Relaxed structures: F-43m GaP(110) on Pmc21 ScAlN2(010) [wurtzite (10-10)]

3 cells of GaP(110) on 4 of ScAlN2(010), with [1-1-2] along [100]; the film is strained by +4.8% and −0.2% in the plane and −0.9% along its normal. The learned potential PET-MAD placed the film on the substrate, for up to three pairs of terminations. DFT then relaxed up to 6 Å on each side of the interface, with the rest of the substrate held and the rest of the film rigid, and the same atoms of each slab alone.

The interface (32 Al, 30 Ga, 64 N, 30 P and 32 Sc atoms), relaxed in r2SCAN+rVV10:
188
Lattice="6.6435 0 0 0 9.8678 0 0 0 56" pbc="T T F"
N 3.315 2.862 7.615
N 6.637 2.862 7.615
Sc 3.316 4.903 7.59
Sc 6.638 4.903 7.59
N 3.315 7.796 7.615
N 6.637 7.796 7.615
Sc 3.316 9.837 7.59
Sc 6.638 9.837 7.59
Al 1.654 2.433 8.452
Al 4.976 2.433 8.452
Al 1.654 7.367 8.452
Al 4.976 7.367 8.452
N 1.654 0.511 8.597
N 4.976 0.511 8.597
N 1.654 5.445 8.597
N 4.976 5.445 8.597
N 1.655 2.97 10.266
N 4.977 2.97 10.266
N 1.655 7.904 10.266
N 4.977 7.904 10.266
Al 1.656 4.844 10.386
Al 4.978 4.844 10.386
Al 1.656 9.778 10.386
Al 4.978 9.778 10.386
N 3.317 0.309 11.291
N 6.639 0.309 11.291
Sc 3.318 2.473 11.338
Sc 6.64 2.473 11.338
N 3.317 5.243 11.291
N 6.639 5.243 11.291
Sc 3.318 7.407 11.338
Sc 6.64 7.407 11.338
Sc 0 0.003 13.408
Sc 3.322 0.003 13.408
Sc 0 4.937 13.408
Sc 3.322 4.937 13.408
N 0 2.775 13.455
N 3.322 2.775 13.455
N 0 7.709 13.455
N 3.322 7.709 13.455
Al 1.661 2.375 14.383
Al 4.983 2.375 14.383
Al 1.661 7.309 14.383
Al 4.983 7.309 14.383
N 1.661 0.497 14.502
N 4.983 0.497 14.502
N 1.661 5.431 14.502
N 4.983 5.431 14.502
N 1.661 2.964 16.154
N 4.983 2.964 16.154
N 1.661 7.898 16.154
N 4.983 7.898 16.154
Al 1.661 4.842 16.273
Al 4.983 4.842 16.273
Al 1.661 9.776 16.273
Al 4.983 9.776 16.273
N 0 0.308 17.2
N 3.322 0.308 17.2
Sc 0 2.47 17.248
Sc 3.322 2.47 17.248
N 0 5.242 17.2
N 3.322 5.242 17.2
Sc 0 7.404 17.248
Sc 3.322 7.404 17.248
Sc 0 0.003 19.323
Sc 3.322 0.003 19.323
Sc 0 4.937 19.323
Sc 3.322 4.937 19.323
N 0 2.775 19.371
N 3.322 2.775 19.371
N 0 7.709 19.371
N 3.322 7.709 19.371
Al 1.661 2.375 20.298
Al 4.983 2.375 20.298
Al 1.661 7.309 20.298
Al 4.983 7.309 20.298
N 1.661 0.497 20.417
N 4.983 0.497 20.417
N 1.661 5.431 20.417
N 4.983 5.431 20.417
N 1.661 2.964 22.069
N 4.983 2.964 22.069
N 1.661 7.898 22.069
N 4.983 7.898 22.069
Al 1.661 4.842 22.188
Al 4.983 4.842 22.188
Al 1.661 9.776 22.188
Al 4.983 9.776 22.188
N 0 0.308 23.116
N 3.322 0.308 23.116
N 0 5.242 23.116
N 3.322 5.242 23.116
Sc 0 2.47 23.163
Sc 3.322 2.47 23.163
Sc 0 7.404 23.163
Sc 3.322 7.404 23.163
Sc 3.314 0.009 25.213
Sc 6.632 9.838 25.2
N 3.288 2.793 25.273
N 6.615 2.829 25.261
Sc 3.29 4.929 25.258
Sc 6.631 4.966 25.267
N 3.3 7.697 25.268
N 6.64 7.663 25.293
N 1.635 0.526 26.237
N 4.99 0.524 26.25
Al 1.609 2.418 26.2
Al 4.967 2.41 26.19
Al 1.678 7.272 26.236
Al 4.944 7.275 26.183
N 1.652 5.404 26.425
N 4.947 5.403 26.372
N 4.944 7.881 27.918
N 1.567 2.996 27.983
N 4.915 2.962 27.974
N 1.705 7.855 28.002
Al 1.666 9.737 27.961
Al 4.999 9.777 28.001
Al 4.919 4.834 28.167
Al 1.629 4.863 28.251
N 3.314 0.155 28.81
N 0.035 0.293 28.849
Sc 3.24 2.208 28.953
Sc 6.605 7.459 28.963
Sc 6.586 2.465 29.113
N 3.31 5.346 29.226
N 6.556 5.295 29.17
Sc 3.401 7.818 29.232
Ga 0.442 0.003 30.764
P 3.676 4.976 30.94
Ga 5.965 5.574 31.09
P 1.544 1.982 31.237
P 5.617 8.075 31.229
Ga 4.164 2.488 31.334
P 2.457 8.391 32.807
Ga 2.592 6.007 32.907
P 0.434 4.99 33.058
Ga 0.487 2.606 33.205
Ga 4.665 9.082 33.185
P 4.949 1.657 33.3
P 3.696 5.042 34.859
Ga 5.916 5.87 34.948
Ga 1.516 9.109 34.881
P 1.564 1.682 35.036
Ga 3.714 2.624 35.023
P 5.931 8.275 34.987
P 4.83 1.719 36.864
Ga 0.395 2.574 36.864
P 0.401 5.008 36.864
Ga 2.61 5.864 36.864
P 2.615 8.298 36.864
Ga 4.824 9.153 36.864
P 1.508 1.719 38.769
Ga 3.717 2.574 38.769
P 3.723 5.008 38.769
Ga 5.931 5.864 38.769
P 5.937 8.298 38.769
Ga 1.502 9.153 38.769
P 4.83 1.719 40.674
Ga 0.395 2.574 40.674
P 0.401 5.008 40.674
Ga 2.61 5.864 40.674
P 2.615 8.298 40.674
Ga 4.824 9.153 40.674
P 1.508 1.719 42.579
Ga 3.717 2.574 42.578
P 3.723 5.008 42.579
Ga 5.931 5.864 42.578
P 5.937 8.298 42.579
Ga 1.502 9.153 42.578
P 4.811 1.728 44.492
Ga 0.386 2.583 44.462
P 0.382 5.018 44.492
Ga 2.6 5.873 44.462
P 2.597 8.307 44.492
Ga 4.815 9.162 44.462
P 1.506 1.71 46.381
Ga 3.711 2.568 46.446
P 3.72 5 46.381
Ga 5.925 5.858 46.446
P 5.935 8.289 46.381
Ga 1.496 9.147 46.446
Ga 0.085 2.8 47.878
Ga 2.299 6.089 47.878
Ga 4.513 9.379 47.878
P 4.702 1.79 48.461
P 0.273 5.079 48.461
P 2.488 8.368 48.461

The strained slab of F-43m GaP(110) alone (30 Ga and 30 P atoms), relaxed in r2SCAN+rVV10:
60
Lattice="6.6435 0 0 0 9.8678 0 0 0 30.72" pbc="T T F"
P 1.305 1.756 6.619
P 3.519 5.047 6.62
P 5.734 8.335 6.62
Ga 3.33 2.768 7.204
Ga 5.544 6.056 7.204
Ga 1.117 9.345 7.204
Ga 0.314 2.537 8.634
Ga 2.528 5.826 8.636
Ga 4.742 9.116 8.636
P 4.753 1.678 8.701
P 0.323 4.966 8.702
P 2.538 8.255 8.702
P 1.414 1.698 10.591
Ga 3.633 2.552 10.62
P 3.63 4.986 10.591
Ga 5.848 5.842 10.62
P 5.845 8.278 10.591
Ga 1.419 9.132 10.62
P 4.754 1.688 12.504
Ga 0.319 2.542 12.504
P 0.325 4.977 12.504
Ga 2.533 5.832 12.504
P 2.539 8.266 12.504
Ga 4.748 9.121 12.504
P 1.432 1.688 14.409
Ga 3.641 2.542 14.409
P 3.646 4.977 14.409
Ga 5.855 5.832 14.409
P 5.861 8.266 14.409
Ga 1.426 9.121 14.409
P 4.754 1.688 16.314
Ga 0.319 2.542 16.314
P 0.325 4.977 16.314
Ga 2.533 5.832 16.314
P 2.539 8.266 16.314
Ga 4.748 9.121 16.314
P 1.432 1.688 18.219
Ga 3.641 2.542 18.218
P 3.646 4.977 18.219
Ga 5.855 5.832 18.218
P 5.861 8.266 18.219
Ga 1.426 9.121 18.218
P 4.735 1.697 20.132
Ga 0.31 2.552 20.102
P 0.306 4.986 20.132
Ga 2.524 5.841 20.102
P 2.521 8.275 20.132
Ga 4.739 9.13 20.102
P 1.429 1.679 22.021
P 3.644 4.968 22.021
P 5.859 8.257 22.021
Ga 3.634 2.537 22.086
Ga 5.849 5.826 22.086
Ga 1.42 9.115 22.086
Ga 0.008 2.768 23.518
Ga 2.223 6.058 23.518
Ga 4.437 9.347 23.518
P 4.626 1.758 24.101
P 0.197 5.047 24.101
P 2.411 8.336 24.101
